Relaxed structures from a DFT study of O on C's site at the C core of the basal 30° Shockley partial in SiC (P63mc)

They can include metastable forms and reference structures, such as a clean host or a free molecule. Learned potentials proposed many of the starting structures, and made any amorphous part.

The defect in the dipole's cell (C447OSi448), relaxed in r2SCAN:
896
Lattice="19.1785 -20.1684 -0.681 18.2296 20.1684 0.7312 0 0 12.3107" pbc="T T T"
Si 20.823 -2.201 0.133
C 15.401 -0.349 0.078
C 17.267 -17.957 0.192
Si 20.833 -17.333 0.195
C 20.884 -15.441 0.249
C 20.901 -5.354 0.243
Si 19.111 -4.733 0.232
C 19.057 -2.837 0.16
C 24.434 -2.8 0.185
Si 15.506 -2.241 0.203
Si 26.21 -2.137 0.197
Si 11.751 0.249 0.212
C 15.55 -15.435 0.287
Si 19.111 -14.81 0.26
C 19.139 -12.914 0.292
C 24.497 -12.922 0.313
Si 15.584 -12.289 0.326
Si 20.924 -12.29 0.292
C 15.593 -10.404 0.326
C 20.932 -10.398 0.303
Si 17.371 -9.775 0.304
Si 22.714 -9.762 0.323
C 17.366 -7.883 0.287
C 22.708 -7.861 0.317
Si 15.587 -7.268 0.305
Si 20.921 -7.246 0.285
C 15.571 -5.384 0.278
Si 13.791 -4.778 0.331
Si 24.476 -4.696 0.278
C 13.761 -2.89 0.3
C 13.804 -12.903 0.366
C 10.258 -10.388 0.43
C 26.287 -10.403 0.381
Si 12.037 -9.772 0.379
Si 28.07 -9.769 0.447
C 12.035 -7.889 0.362
Si 10.257 -7.273 0.421
Si 26.286 -7.211 0.391
C 10.258 -5.396 0.433
C 26.282 -5.299 0.358
C 28.067 -7.856 0.474
Si 8.482 -4.772 0.515
Si 29.896 -4.699 0.542
Si 10.237 -2.274 0.491
C 10.231 -0.491 0.545
C 31.674 -5.352 0.595
C 8.484 -2.903 0.574
C 29.94 -2.802 0.603
C 3.225 -2.842 0.668
Si 5.008 -2.216 0.655
Si 31.754 -2.192 0.69
C 5.083 -0.322 0.745
Si 8.643 0.254 0.73
C 31.879 -0.298 0.837
Si 3.33 0.313 0.773
Si 35.419 0.32 0.839
Si 30.142 0.344 0.911
C 3.422 2.204 0.873
Si 7.035 2.798 0.94
C 8.816 2.139 0.998
C 30.2 2.243 1.026
Si 33.737 2.845 0.962
C 7.079 4.695 0.994
Si 5.296 5.343 0.963
Si 7.109 7.86 1.037
Si 28.479 2.972 1.143
Si 10.69 5.287 1.113
Si 32.016 5.374 1.071
C 10.688 7.205 1.117
C 12.492 4.665 1.236
C 28.489 4.828 1.164
Si 26.709 5.422 1.241
C 26.708 7.299 1.233
Si 12.469 7.847 1.195
Si 28.487 7.907 1.175
C 12.464 9.748 1.209
Si 24.928 10.404 1.23
C 24.932 12.286 1.227
Si 12.473 12.921 1.245
C 24.998 2.253 1.315
Si 12.529 2.766 1.33
C 17.864 4.721 1.349
C 23.182 4.753 1.32
Si 16.074 5.339 1.314
Si 21.404 5.373 1.339
C 16.05 7.236 1.272
C 21.384 7.264 1.307
Si 17.826 7.872 1.298
Si 23.154 7.899 1.284
C 17.817 9.761 1.289
C 23.15 9.778 1.267
Si 14.248 10.386 1.257
Si 19.597 10.398 1.292
C 14.253 12.287 1.28
C 19.604 12.291 1.301
Si 17.828 12.914 1.308
Si 23.161 12.914 1.273
C 17.854 14.803 1.34
C 23.179 14.796 1.304
Si 16.082 15.437 1.339
Si 21.414 15.435 1.34
Si 25.075 0.353 1.436
C 14.35 2.174 1.417
C 19.706 2.213 1.423
Si 17.918 2.833 1.42
Si 23.224 2.866 1.37
C 16.132 17.333 1.401
Si 17.923 17.964 1.419
C 23.344 -0.297 1.525
Si 19.812 0.319 1.531
C 18 19.859 1.497
C 18.064 -0.326 1.57
Si 14.498 0.282 1.615
C 19.927 -17.959 1.72
Si 18.164 -17.329 1.74
C 16.407 -2.855 1.738
C 21.733 -2.823 1.695
Si 18.16 -2.215 1.688
Si 23.504 -2.182 1.689
C 12.767 -0.379 1.698
C 18.212 -15.439 1.794
Si 16.444 -14.806 1.825
Si 21.787 -14.813 1.798
C 21.815 -12.914 1.829
Si 18.251 -12.291 1.836
Si 23.603 -12.292 1.85
C 18.261 -10.403 1.841
Si 20.04 -9.77 1.839
C 20.034 -7.873 1.826
Si 18.252 -7.258 1.819
C 18.233 -5.369 1.784
C 23.584 -5.334 1.819
Si 16.451 -4.749 1.8
Si 21.786 -4.719 1.776
C 27.207 -2.721 1.816
Si 12.85 -2.261 1.838
C 16.469 -12.913 1.856
Si 12.923 -12.275 1.916
C 12.928 -10.398 1.909
C 23.609 -10.395 1.868
Si 14.706 -9.778 1.871
Si 25.393 -9.76 1.911
C 14.703 -7.891 1.852
C 25.389 -7.847 1.918
Si 12.922 -7.281 1.893
Si 23.599 -7.231 1.861
C 12.913 -5.406 1.881
Si 27.193 -4.654 1.903
Si 9.365 -9.771 1.977
C 9.365 -7.894 1.965
Si 7.591 -7.272 2.029
Si 28.966 -7.224 2.031
C 28.977 -5.318 2.05
Si 11.135 -4.787 1.972
C 11.116 -2.913 2.007
C 7.598 -5.401 2.057
Si 5.838 -4.746 2.114
Si 7.645 -2.244 2.144
Si 29.053 -2.16 2.144
Si 32.582 -4.723 2.159
C 5.865 -2.857 2.178
C 32.632 -2.826 2.228
Si 2.35 -2.207 2.219
Si 34.432 -2.202 2.267
C 7.729 -0.353 2.261
C 2.42 -0.312 2.293
Si 0.667 0.318 2.316
Si 5.983 0.294 2.305
Si 27.635 0.551 2.348
C 34.518 -0.307 2.366
Si 32.761 0.329 2.403
C 6.106 2.186 2.447
Si 4.333 2.826 2.432
C 29.273 -0.293 2.455
C 32.843 2.219 2.496
C 4.386 4.719 2.487
Si 9.766 2.724 2.605
Si 31.091 2.861 2.567
C 9.787 4.646 2.62
C 31.123 4.75 2.616
Si 7.995 5.311 2.555
C 8.005 7.223 2.582
Si 9.79 7.848 2.646
C 27.619 2.369 2.706
Si 29.369 5.419 2.695
C 13.373 7.224 2.747
C 29.376 7.296 2.705
C 9.787 9.754 2.674
Si 11.569 10.391 2.739
Si 25.851 2.919 2.825
C 25.826 4.792 2.798
Si 13.392 5.321 2.779
Si 24.054 5.398 2.844
C 18.72 7.253 2.844
C 24.042 7.283 2.821
Si 15.152 7.861 2.8
Si 20.493 7.885 2.843
Si 25.817 7.906 2.778
C 15.144 9.754 2.801
C 20.486 9.77 2.829
C 25.816 9.78 2.761
Si 16.926 10.392 2.826
Si 22.263 10.405 2.811
C 11.57 12.299 2.769
C 16.932 12.288 2.842
C 22.27 12.293 2.814
Si 15.154 12.913 2.829
Si 20.497 12.916 2.841
C 11.602 2.12 2.858
C 22.357 2.23 2.928
Si 15.246 2.82 2.94
Si 20.578 2.847 2.949
C 15.191 4.708 2.855
C 20.526 4.735 2.889
Si 18.745 5.359 2.883
C 15.179 14.806 2.862
C 20.519 14.802 2.873
Si 18.751 15.436 2.889
C 18.796 17.33 2.947
C 26.054 -0.247 2.99
Si 22.449 0.335 3.045
C 17.045 2.203 2.97
C 15.443 -0.342 3.138
C 20.704 -0.312 3.091
Si 17.173 0.308 3.093
C 19.058 -2.836 3.241
Si 20.821 -2.2 3.214
Si 11.77 0.225 3.229
C 17.266 -17.957 3.269
Si 20.829 -17.331 3.273
C 20.882 -15.44 3.327
Si 19.109 -14.809 3.338
C 20.901 -5.355 3.323
Si 19.112 -4.732 3.311
C 13.773 -2.885 3.349
C 24.449 -2.787 3.262
Si 15.512 -2.231 3.268
Si 26.238 -2.117 3.281
C 15.55 -15.434 3.364
C 13.805 -12.904 3.444
C 19.138 -12.913 3.37
C 24.497 -12.921 3.39
Si 15.585 -12.291 3.404
Si 20.923 -12.29 3.369
C 15.594 -10.407 3.404
C 20.932 -10.398 3.381
Si 17.371 -9.776 3.382
Si 22.714 -9.763 3.401
C 12.036 -7.899 3.442
C 17.368 -7.884 3.364
C 22.708 -7.862 3.395
Si 15.59 -7.269 3.381
Si 20.921 -7.246 3.363
C 15.576 -5.385 3.354
C 26.284 -5.299 3.434
Si 13.797 -4.773 3.396
Si 24.481 -4.689 3.356
C 10.256 -10.39 3.509
C 26.287 -10.401 3.459
Si 12.037 -9.778 3.457
Si 28.07 -9.767 3.523
Si 10.252 -7.295 3.496
Si 26.286 -7.211 3.467
C 10.249 -5.433 3.508
C 28.068 -7.855 3.551
Si 8.479 -4.79 3.594
Si 29.895 -4.701 3.625
Si 10.239 -2.331 3.602
C 31.673 -5.352 3.674
C 8.477 -2.917 3.658
C 3.215 -2.844 3.745
C 29.936 -2.804 3.694
Si 4.992 -2.217 3.732
Si 31.749 -2.188 3.775
C 5.053 -0.323 3.815
Si 3.312 0.314 3.846
C 31.859 -0.294 3.934
Si 8.576 0.255 3.854
Si 35.421 0.321 3.916
Si 30.102 0.352 4.006
C 3.416 2.206 3.95
Si 7.026 2.803 4.019
Si 33.737 2.845 4.039
Si 5.294 5.345 4.041
C 10.213 -0.515 4.143
C 8.806 2.137 4.079
C 30.203 2.24 4.11
C 7.076 4.698 4.072
Si 32.017 5.374 4.148
Si 7.108 7.862 4.115
Si 28.474 2.929 4.229
C 28.485 4.804 4.246
Si 10.694 5.298 4.184
C 10.689 7.213 4.193
C 12.5 4.685 4.307
Si 26.711 5.416 4.319
C 26.708 7.296 4.311
Si 12.471 7.853 4.27
Si 28.486 7.907 4.252
C 12.465 9.753 4.286
C 23.15 9.777 4.345
Si 14.249 10.388 4.334
Si 24.927 10.402 4.308
C 24.931 12.283 4.306
Si 12.473 12.921 4.323
C 24.997 2.262 4.39
Si 12.535 2.79 4.381
Si 23.224 2.867 4.446
C 17.865 4.724 4.43
C 23.18 4.754 4.398
Si 16.077 5.348 4.393
Si 21.403 5.373 4.417
C 16.052 7.243 4.352
C 21.382 7.264 4.385
Si 17.828 7.875 4.377
Si 23.153 7.898 4.361
C 17.818 9.763 4.367
Si 19.598 10.399 4.37
C 14.254 12.288 4.357
C 19.605 12.292 4.379
Si 17.829 12.914 4.386
Si 23.16 12.911 4.35
C 17.854 14.803 4.418
C 23.175 14.793 4.382
Si 16.083 15.437 4.416
Si 21.411 15.433 4.417
Si 25.114 0.37 4.498
C 14.36 2.187 4.478
C 19.708 2.215 4.504
Si 17.921 2.836 4.499
C 16.132 17.332 4.478
Si 17.923 17.963 4.496
C 23.363 -0.288 4.588
Si 14.545 0.293 4.643
Si 19.809 0.32 4.615
C 18 19.859 4.575
C 12.856 -0.378 4.695
C 18.061 -0.322 4.657
C 19.926 -17.959 4.799
Si 18.163 -17.33 4.818
C 16.401 -2.848 4.818
C 21.736 -2.82 4.772
Si 18.156 -2.211 4.768
Si 23.508 -2.174 4.763
C 18.212 -15.439 4.872
Si 16.444 -14.806 4.904
Si 21.785 -14.81 4.876
C 16.469 -12.913 4.935
C 21.814 -12.912 4.907
Si 18.25 -12.291 4.914
Si 23.603 -12.292 4.928
C 18.26 -10.403 4.92
C 23.609 -10.394 4.946
Si 14.709 -9.781 4.948
Si 20.039 -9.769 4.917
C 14.71 -7.897 4.929
C 20.033 -7.873 4.904
Si 18.251 -7.256 4.897
Si 23.6 -7.23 4.937
C 18.231 -5.367 4.862
C 23.585 -5.334 4.894
Si 16.448 -4.743 4.876
Si 21.788 -4.717 4.854
C 27.198 -2.731 4.897
Si 12.88 -2.271 4.879
Si 12.924 -12.275 4.994
C 12.93 -10.399 4.989
Si 25.393 -9.758 4.989
C 9.364 -7.898 5.049
C 25.389 -7.846 4.996
Si 12.933 -7.291 4.968
C 12.935 -5.425 4.953
Si 11.158 -4.843 5.026
Si 27.19 -4.658 4.981
C 11.175 -3.014 5.029
Si 9.364 -9.773 5.058
Si 7.59 -7.275 5.109
Si 28.966 -7.226 5.109
C 7.594 -5.403 5.136
C 28.974 -5.322 5.129
Si 5.831 -4.752 5.191
Si 32.584 -4.725 5.236
Si 7.607 -2.246 5.213
Si 29.023 -2.148 5.223
C 5.845 -2.866 5.252
C 32.637 -2.829 5.303
Si 2.35 -2.207 5.299
Si 34.434 -2.202 5.344
C 7.613 -0.354 5.321
C 2.42 -0.312 5.377
C 34.526 -0.307 5.442
Si 0.665 0.318 5.397
Si 5.922 0.302 5.38
C 29.161 -0.262 5.516
Si 32.773 0.33 5.472
C 6.092 2.191 5.524
Si 4.325 2.832 5.509
C 32.846 2.22 5.574
Si 31.095 2.864 5.641
C 4.382 4.723 5.564
Si 7.996 5.313 5.63
Si 9.786 2.741 5.667
C 9.792 4.657 5.691
C 31.125 4.752 5.693
C 8.005 7.226 5.659
Si 9.79 7.853 5.722
C 27.59 2.373 5.779
Si 29.37 5.422 5.765
C 13.374 7.235 5.823
C 29.376 7.298 5.78
C 9.786 9.758 5.752
C 25.815 9.779 5.84
Si 11.569 10.392 5.817
C 11.57 12.299 5.847
C 10.248 -0.518 5.902
C 11.638 2.159 5.909
Si 25.837 2.93 5.9
C 15.188 4.713 5.933
C 25.82 4.799 5.878
Si 13.394 5.338 5.852
Si 24.05 5.402 5.922
C 18.72 7.253 5.924
C 24.04 7.285 5.899
Si 15.154 7.865 5.88
Si 20.493 7.885 5.922
Si 25.816 7.905 5.856
C 15.145 9.757 5.88
C 20.486 9.77 5.907
Si 16.926 10.393 5.904
Si 22.263 10.404 5.889
C 16.933 12.289 5.92
C 22.27 12.292 5.893
Si 15.154 12.913 5.907
Si 20.497 12.916 5.92
C 15.18 14.805 5.939
C 25.948 -0.284 6.047
C 17.038 2.205 6.048
C 22.359 2.23 6.007
Si 15.24 2.826 6.009
Si 20.579 2.847 6.029
C 20.527 4.735 5.969
Si 18.745 5.36 5.962
C 20.518 14.802 5.952
Si 18.751 15.436 5.968
C 18.795 17.33 6.027
Si 11.877 0.27 6.109
Si 22.459 0.336 6.116
Si 27.59 0.555 6.142
C 15.414 -0.33 6.228
C 20.708 -0.312 6.17
Si 17.156 0.311 6.177
C 17.266 -17.957 6.349
C 19.056 -2.835 6.321
C 24.434 -2.8 6.341
Si 15.502 -2.22 6.347
Si 20.822 -2.2 6.292
Si 20.829 -17.331 6.352
C 15.55 -15.435 6.443
C 20.882 -15.44 6.405
Si 19.11 -14.809 6.416
C 19.139 -12.913 6.448
Si 20.924 -12.29 6.448
C 17.366 -7.881 6.442
Si 20.921 -7.245 6.441
C 15.571 -5.378 6.431
C 20.9 -5.354 6.4
Si 19.11 -4.731 6.389
Si 24.476 -4.696 6.434
C 13.758 -2.864 6.434
Si 26.21 -2.137 6.352
C 13.804 -12.904 6.523
C 24.498 -12.923 6.467
Si 15.584 -12.29 6.483
C 15.594 -10.405 6.484
C 20.932 -10.397 6.459
C 26.287 -10.4 6.536
Si 12.038 -9.775 6.536
Si 17.37 -9.774 6.46
Si 22.714 -9.762 6.479
C 12.037 -7.893 6.519
C 22.708 -7.86 6.473
Si 15.587 -7.265 6.458
Si 26.286 -7.211 6.546
C 26.282 -5.299 6.514
Si 13.791 -4.76 6.471
Si 10.261 -2.323 6.499
C 10.257 -10.389 6.588
Si 28.07 -9.767 6.602
C 28.067 -7.855 6.63
Si 10.253 -7.288 6.578
C 10.253 -5.423 6.582
Si 8.484 -4.779 6.662
Si 29.896 -4.699 6.698
C 8.494 -2.9 6.705
C 31.674 -5.352 6.751
C 3.218 -2.844 6.826
C 29.94 -2.802 6.759
Si 4.996 -2.217 6.814
Si 31.754 -2.192 6.845
Si 8.666 0.24 6.781
C 5.054 -0.324 6.908
Si 3.314 0.314 6.935
C 31.879 -0.298 6.993
Si 35.418 0.32 6.996
C 3.417 2.205 7.029
Si 30.142 0.344 7.066
C 8.838 2.125 7.133
Si 7.037 2.79 7.088
Si 33.737 2.845 7.118
C 7.083 4.691 7.146
Si 5.297 5.341 7.117
C 30.201 2.242 7.182
Si 32.016 5.374 7.227
Si 7.107 7.865 7.191
Si 28.479 2.973 7.298
C 28.489 4.828 7.32
Si 10.688 5.311 7.26
C 10.687 7.22 7.27
Si 28.487 7.906 7.331
Si 12.528 2.838 7.432
C 12.498 4.712 7.379
Si 26.709 5.422 7.397
C 16.049 7.239 7.433
C 26.708 7.299 7.389
Si 12.471 7.853 7.351
Si 23.154 7.899 7.44
C 12.465 9.752 7.366
C 17.817 9.762 7.446
C 23.15 9.778 7.423
Si 14.249 10.388 7.413
Si 19.597 10.399 7.448
Si 24.927 10.403 7.387
C 14.254 12.289 7.435
C 24.931 12.284 7.387
Si 12.473 12.922 7.401
Si 23.16 12.912 7.43
C 24.998 2.253 7.471
Si 23.223 2.866 7.527
C 17.861 4.722 7.51
C 23.181 4.753 7.477
Si 16.072 5.342 7.475
Si 21.404 5.373 7.496
C 21.383 7.264 7.463
Si 17.826 7.873 7.456
C 19.604 12.291 7.457
Si 17.829 12.914 7.464
C 17.853 14.803 7.497
C 23.176 14.793 7.463
Si 16.082 15.437 7.495
Si 21.412 15.433 7.497
Si 25.075 0.353 7.593
C 14.337 2.199 7.553
C 19.702 2.214 7.583
Si 17.914 2.834 7.578
C 16.131 17.333 7.557
Si 17.922 17.963 7.576
C 18.046 -0.324 7.737
C 23.344 -0.297 7.682
Si 14.474 0.312 7.718
Si 19.802 0.319 7.694
C 17.998 19.859 7.656
Si 18.151 -2.213 7.846
Si 23.504 -2.182 7.846
C 12.735 -0.343 7.751
C 19.927 -17.959 7.877
Si 18.164 -17.329 7.896
C 18.212 -15.439 7.95
C 18.227 -5.365 7.94
Si 21.786 -4.719 7.932
C 16.392 -2.846 7.895
C 21.733 -2.823 7.852
Si 12.832 -2.234 7.949
Si 16.444 -14.806 7.981
Si 21.788 -14.814 7.953
C 16.47 -12.913 8.013
C 21.816 -12.914 7.984
Si 18.25 -12.29 7.992
Si 23.604 -12.293 8.005
C 18.26 -10.401 7.998
C 23.609 -10.395 8.024
Si 14.704 -9.773 8.026
Si 20.039 -9.768 7.995
C 14.7 -7.883 8.006
C 20.032 -7.872 7.982
Si 12.922 -7.269 8.045
Si 18.249 -7.254 7.975
Si 23.599 -7.23 8.016
C 12.912 -5.384 8.03
C 23.584 -5.334 7.975
Si 16.444 -4.742 7.952
C 27.208 -2.721 7.971
Si 12.923 -12.274 8.073
C 12.928 -10.396 8.067
Si 9.366 -9.768 8.137
Si 25.393 -9.759 8.067
C 9.367 -7.89 8.129
C 25.389 -7.847 8.074
Si 11.132 -4.771 8.093
Si 27.193 -4.654 8.058
C 11.107 -2.885 8.077
Si 7.593 -7.267 8.186
Si 28.967 -7.224 8.187
C 7.604 -5.392 8.212
C 28.977 -5.318 8.205
Si 5.842 -4.744 8.268
Si 32.582 -4.723 8.315
C 5.876 -2.855 8.326
Si 7.66 -2.239 8.284
Si 29.053 -2.16 8.299
C 32.632 -2.826 8.384
Si 2.351 -2.207 8.378
Si 34.431 -2.202 8.423
C 7.766 -0.352 8.361
Si 6.004 0.291 8.436
C 2.418 -0.312 8.457
C 34.518 -0.307 8.523
Si 0.666 0.318 8.476
Si 27.636 0.551 8.503
C 29.273 -0.293 8.61
Si 32.761 0.329 8.559
C 6.115 2.182 8.598
Si 4.338 2.823 8.585
C 4.389 4.717 8.642
C 32.843 2.219 8.652
Si 9.742 2.774 8.738
Si 31.091 2.861 8.723
Si 7.987 5.323 8.708
C 8.001 7.231 8.736
C 9.775 4.674 8.766
C 31.123 4.75 8.772
Si 9.789 7.851 8.802
C 9.786 9.756 8.831
Si 11.537 0.412 8.902
C 11.585 2.237 8.941
C 27.619 2.37 8.861
Si 13.387 5.324 8.94
Si 29.369 5.42 8.851
C 13.372 7.225 8.907
C 29.376 7.297 8.862
Si 25.818 7.907 8.934
C 25.817 9.781 8.918
Si 11.569 10.391 8.896
C 11.57 12.299 8.925
Si 25.852 2.919 8.98
C 15.18 4.696 9.019
C 20.526 4.735 9.046
C 25.827 4.792 8.954
Si 18.744 5.359 9.04
Si 24.054 5.399 8.999
C 18.72 7.252 9.001
C 24.043 7.284 8.976
Si 15.151 7.862 8.96
Si 20.493 7.885 8.999
C 15.143 9.754 8.958
C 20.486 9.77 8.985
Si 16.925 10.392 8.982
Si 22.263 10.405 8.967
C 16.932 12.288 8.998
C 22.269 12.293 8.972
Si 15.153 12.914 8.985
Si 20.497 12.916 8.998
C 15.179 14.806 9.018
C 20.519 14.802 9.03
Si 18.751 15.436 9.046
C 26.055 -0.247 9.145
C 17.024 2.198 9.128
C 22.355 2.23 9.085
Si 15.223 2.805 9.092
Si 20.576 2.847 9.106
C 18.796 17.33 9.105
C 20.7 -0.313 9.247
Si 22.447 0.335 9.201
C 15.355 -0.345 9.304
Si 17.134 0.306 9.255
C 17.267 -17.957 9.425
Si 20.834 -17.334 9.428
C 19.054 -2.837 9.397
C 24.451 -2.787 9.417
Si 15.493 -2.232 9.422
Si 20.819 -2.201 9.37
Si 26.239 -2.117 9.436
C 15.55 -15.434 9.519
C 20.885 -15.442 9.482
Si 19.111 -14.81 9.493
C 19.139 -12.914 9.525
C 24.497 -12.922 9.546
Si 20.924 -12.29 9.525
C 20.932 -10.398 9.536
Si 17.369 -9.772 9.537
C 17.361 -7.877 9.52
Si 15.581 -7.259 9.536
Si 20.92 -7.246 9.519
C 15.559 -5.367 9.508
C 20.899 -5.354 9.478
Si 19.109 -4.732 9.466
Si 24.482 -4.69 9.511
C 13.725 -2.825 9.518
C 13.805 -12.903 9.6
Si 15.584 -12.288 9.559
C 15.592 -10.402 9.56
C 26.287 -10.401 9.616
Si 12.037 -9.769 9.612
Si 22.714 -9.763 9.556
C 12.036 -7.885 9.595
C 22.707 -7.862 9.551
Si 26.286 -7.211 9.623
C 26.285 -5.299 9.589
Si 13.777 -4.75 9.552
C 10.282 -0.46 9.647
C 10.258 -10.385 9.666
Si 28.07 -9.768 9.68
C 28.068 -7.856 9.707
Si 10.258 -7.268 9.653
C 10.261 -5.39 9.66
Si 8.488 -4.764 9.746
Si 10.265 -2.27 9.663
C 31.673 -5.352 9.829
Si 29.895 -4.701 9.78
C 8.505 -2.89 9.802
C 29.936 -2.804 9.849
C 3.227 -2.841 9.9
Si 5.011 -2.215 9.886
Si 31.749 -2.188 9.93
C 5.087 -0.322 9.963
Si 3.333 0.312 10
Si 8.659 0.264 9.972
C 31.858 -0.294 10.089
Si 35.421 0.321 10.073
C 3.425 2.203 10.104
Si 30.101 0.352 10.161
C 8.824 2.146 10.222
Si 7.035 2.799 10.173
Si 33.738 2.846 10.195
C 7.079 4.696 10.226
Si 5.296 5.343 10.197
C 30.203 2.24 10.266
Si 10.688 5.292 10.344
Si 32.017 5.375 10.304
C 10.688 7.208 10.349
Si 7.108 7.863 10.272
Si 28.474 2.929 10.385
C 28.485 4.804 10.401
Si 12.469 7.848 10.43
Si 28.487 7.91 10.409
C 12.464 9.749 10.444
C 24.998 2.262 10.545
Si 12.507 2.759 10.541
C 12.491 4.661 10.465
Si 26.712 5.417 10.475
C 16.049 7.236 10.509
C 21.384 7.265 10.54
C 26.709 7.297 10.466
Si 17.826 7.872 10.533
Si 23.154 7.9 10.517
C 17.817 9.761 10.523
C 23.151 9.779 10.5
Si 14.248 10.386 10.49
Si 19.597 10.398 10.525
Si 24.928 10.406 10.464
C 14.253 12.287 10.513
C 19.604 12.291 10.535
C 24.932 12.287 10.462
Si 12.473 12.921 10.479
Si 17.828 12.914 10.542
Si 23.162 12.915 10.506
C 23.18 14.797 10.537
C 14.309 2.123 10.641
Si 23.224 2.867 10.601
C 17.861 4.719 10.585
C 23.181 4.754 10.553
Si 16.072 5.339 10.551
Si 21.405 5.374 10.572
C 17.854 14.803 10.575
Si 16.083 15.437 10.572
Si 21.415 15.435 10.573
C 16.133 17.332 10.634
C 23.364 -0.289 10.741
Si 25.114 0.37 10.652
C 19.7 2.212 10.659
Si 17.912 2.832 10.655
Si 17.923 17.963 10.653
C 18 19.859 10.733
C 18.042 -0.327 10.807
Si 14.516 0.256 10.849
Si 19.799 0.318 10.766
C 21.737 -2.821 10.925
Si 18.15 -2.216 10.921
Si 23.509 -2.174 10.917
C 19.93 -17.96 10.954
Si 18.165 -17.331 10.973
C 18.213 -15.44 11.027
Si 21.787 -14.813 11.031
C 18.226 -5.366 11.017
C 23.585 -5.335 11.049
Si 16.442 -4.745 11.032
Si 21.788 -4.718 11.008
C 16.388 -2.849 10.97
Si 16.444 -14.806 11.058
C 16.469 -12.913 11.09
C 21.815 -12.914 11.062
Si 12.923 -12.273 11.149
Si 18.251 -12.291 11.069
Si 23.603 -12.293 11.083
C 12.928 -10.394 11.143
C 18.26 -10.402 11.074
C 23.609 -10.395 11.101
Si 14.705 -9.774 11.103
Si 20.039 -9.769 11.072
Si 25.393 -9.759 11.145
C 14.701 -7.885 11.085
C 20.032 -7.872 11.059
Si 12.923 -7.273 11.123
Si 18.249 -7.256 11.052
Si 23.6 -7.23 11.092
C 12.915 -5.391 11.112
Si 27.19 -4.658 11.137
C 27.199 -2.731 11.052
Si 12.872 -2.318 11.1
Si 9.367 -9.764 11.212
C 9.369 -7.883 11.202
C 25.389 -7.846 11.152
Si 11.14 -4.772 11.192
C 11.133 -2.886 11.209
O 12.938 -0.519 11.151
Si 7.593 -7.266 11.262
Si 28.966 -7.226 11.265
C 7.602 -5.392 11.288
C 28.974 -5.322 11.284
Si 5.841 -4.743 11.346
Si 32.584 -4.725 11.391
C 5.87 -2.856 11.406
Si 7.647 -2.23 11.372
Si 29.023 -2.148 11.378
C 32.637 -2.829 11.459
Si 2.357 -2.207 11.453
Si 34.434 -2.202 11.499
C 2.433 -0.312 11.529
C 7.702 -0.342 11.471
Si 5.979 0.299 11.524
C 34.525 -0.307 11.597
Si 0.673 0.317 11.551
Si 32.773 0.33 11.627
C 29.161 -0.263 11.672
C 6.105 2.19 11.678
C 32.846 2.22 11.729
Si 4.335 2.827 11.664
C 4.386 4.72 11.72
Si 9.773 2.712 11.834
Si 31.095 2.863 11.796
C 31.125 4.752 11.848
Si 7.997 5.306 11.789
C 8.007 7.22 11.814
C 27.59 2.373 11.934
C 9.795 4.637 11.851
Si 29.371 5.422 11.92
C 29.377 7.298 11.935
Si 9.79 7.846 11.881
C 9.787 9.753 11.908
C 25.821 4.799 12.033
Si 13.383 5.309 12.015
C 13.37 7.216 11.982
Si 15.15 7.858 12.035
Si 25.818 7.908 12.011
C 15.142 9.752 12.035
C 25.818 9.783 11.994
Si 11.569 10.39 11.973
Si 22.263 10.406 12.044
C 11.57 12.298 12.002
C 22.27 12.294 12.048
C 11.64 2.092 12.072
Si 25.837 2.93 12.055
C 15.181 4.69 12.084
C 20.528 4.734 12.122
Si 18.746 5.358 12.116
Si 24.051 5.403 12.077
C 18.721 7.252 12.077
C 24.042 7.286 12.054
Si 20.494 7.885 12.076
C 20.486 9.77 12.062
Si 16.924 10.39 12.059
C 16.932 12.287 12.075
Si 15.153 12.913 12.062
Si 20.498 12.917 12.074
C 15.18 14.804 12.095
C 20.52 14.803 12.107
Si 18.753 15.437 12.123
C 25.948 -0.285 12.201
C 17.028 2.196 12.203
C 22.359 2.229 12.16
Si 15.223 2.8 12.18
Si 20.579 2.846 12.181
C 18.799 17.331 12.181
C 20.709 -0.313 12.318
Si 17.154 0.304 12.334
Si 22.46 0.335 12.267
Si 27.59 0.555 12.297
